Relaxed surfaces of Cu2HfSe3 (C2/m)

Miller indices refer to the conventional cell with roughly a = 19.4 Å, b = 3.9 Å, c = 6.9 Å, beta = 97.8°. A slab's termination, or an adsorbate's site, needn't be the most stable one. Unless it was free, the lattice is the bulk crystal's, which may come from another functional.

A (20-1) slab (8 Cu, 4 Hf and 12 Se atoms), relaxed in r2SCAN:
24
Lattice="3.8551 0 0 1.9275 11.0843 0 0 0 24.822" pbc="T T F"
Se 1.928 6.806 7.508
Se 1.928 3.175 7.822
Hf 3.855 5.116 8.183
Se 3.855 10.115 8.319
Cu 1.928 8.827 9.019
Cu 1.928 1.254 9.221
Cu 3.855 2.863 9.701
Cu 1.928 6.387 9.947
Se 3.855 5.105 10.674
Hf 3.855 10.035 10.872
Se 3.855 0.971 11.108
Se 1.928 8.333 11.431
Se 1.928 3.283 13.391
Se 3.855 10.645 13.714
Hf 3.855 1.581 13.95
Se 3.855 6.511 14.148
Cu 1.928 5.229 14.875
Cu 3.855 8.752 15.121
Cu 1.928 10.362 15.601
Cu 1.928 2.789 15.803
Se 3.855 1.501 16.503
Hf 3.855 6.5 16.639
Se 1.928 8.441 17
Se 1.928 4.81 17.314

A (40-1) slab (12 Cu, 6 Hf and 18 Se atoms), relaxed in r2SCAN:
36
Lattice="3.8551 0 0 1.9275 15.7367 0 0 0 27.5563" pbc="T T F"
Se 1.928 8.305 7.444
Cu 3.855 7.049 7.847
Se 1.928 12.25 8.557
Cu 1.928 9.943 9.203
Se 3.855 0.01 9.603
Se 3.855 5.411 9.557
Hf 3.855 13.925 9.599
Hf 1.928 7.13 9.83
Cu 3.855 11.278 10.185
Se 3.855 8.992 10.773
Se 1.928 2.748 11.612
Cu 1.928 14.445 11.706
Cu 3.855 1.302 11.775
Se 3.855 12.994 11.911
Se 1.928 6.723 12.665
Cu 1.928 4.43 13.333
Hf 3.855 8.574 13.609
Se 1.928 10.349 13.732
Se 1.928 15.673 13.825
Hf 1.928 1.711 13.947
Cu 3.855 5.855 14.223
Se 3.855 3.562 14.892
Se 3.855 13.027 15.645
Cu 1.928 8.983 15.781
Cu 1.928 11.577 15.85
Se 3.855 7.537 15.945
Se 1.928 1.293 16.783
Cu 3.855 14.743 17.372
Hf 3.855 3.155 17.726
Se 1.928 4.874 17.999
Se 1.928 10.275 17.953
Hf 3.855 12.097 17.957
Cu 3.855 0.342 18.354
Se 1.928 13.772 18.999
Cu 1.928 3.236 19.71
Se 3.855 1.98 20.112

A (100) slab (8 Cu, 4 Hf and 12 Se atoms), relaxed in r2SCAN:
24
Lattice="3.8551 0 0 0 6.8412 0 0 0 32.3006" pbc="T T F"
Cu 0 1.042 7.805
Se 1.928 2.283 8.227
Se 0 5.552 8.207
Hf 1.928 6.764 9.45
Cu 1.928 2.51 10.631
Se 0 0.915 11.326
Se 1.928 4.781 11.476
Cu 0 3.164 12.165
Hf 0 5.718 13.344
Se 1.928 0.2 14.541
Se 0 3.468 14.552
Cu 1.928 4.714 15.291
Cu 1.928 6.685 17.009
Se 0 1.09 17.749
Se 1.928 4.358 17.759
Hf 0 5.68 18.957
Cu 0 1.394 20.136
Se 1.928 6.618 20.825
Se 0 3.642 20.974
Cu 1.928 2.047 21.67
Hf 1.928 4.635 22.85
Se 1.928 2.274 24.073
Se 0 5.847 24.093
Cu 0 3.516 24.495

A (10-1) slab (16 Cu, 8 Hf and 24 Se atoms), relaxed in r2SCAN:
48
Lattice="3.8551 0 0 0 19.5523 0 0 0 28.5813" pbc="T T F"
Se 0 11.06 7.537
Se 1.928 7.651 7.686
Cu 0 13.391 8.122
Cu 1.928 10.031 8.565
Hf 0 6.23 8.823
Se 1.928 4.271 9.05
Se 1.928 13.766 9.503
Cu 1.928 7.944 10.136
Hf 0 11.662 10.056
Se 1.928 0.503 10.759
Cu 0 4.538 10.94
Se 0 16.712 10.892
Cu 1.928 2.886 10.984
Se 1.928 10.208 11.039
Se 0 6.952 11.211
Cu 0 19.038 11.806
Hf 1.928 15.233 11.904
Se 0 13.198 12.434
Se 0 3.167 12.853
Hf 1.928 1.156 13.231
Cu 0 16.905 13.33
Cu 1.928 13.495 14.14
Se 0 9.445 14.205
Se 0 19.227 14.241
Se 1.928 6.114 14.34
Cu 0 11.847 14.441
Se 1.928 15.897 14.376
Hf 0 4.634 15.35
Cu 1.928 8.437 15.251
Se 1.928 2.623 15.728
Se 1.928 12.144 16.147
Hf 0 10.109 16.677
Cu 1.928 6.304 16.776
Se 1.928 18.39 17.37
Se 0 15.134 17.543
Cu 1.928 1.252 17.642
Cu 0 2.904 17.597
Se 1.928 8.63 17.69
Se 0 5.287 17.822
Cu 0 17.397 18.445
Hf 1.928 13.679 18.525
Se 0 11.576 19.079
Se 0 1.519 19.531
Hf 1.928 19.112 19.758
Cu 0 15.311 20.016
Cu 1.928 11.951 20.459
Se 0 17.691 20.895
Se 1.928 14.282 21.045
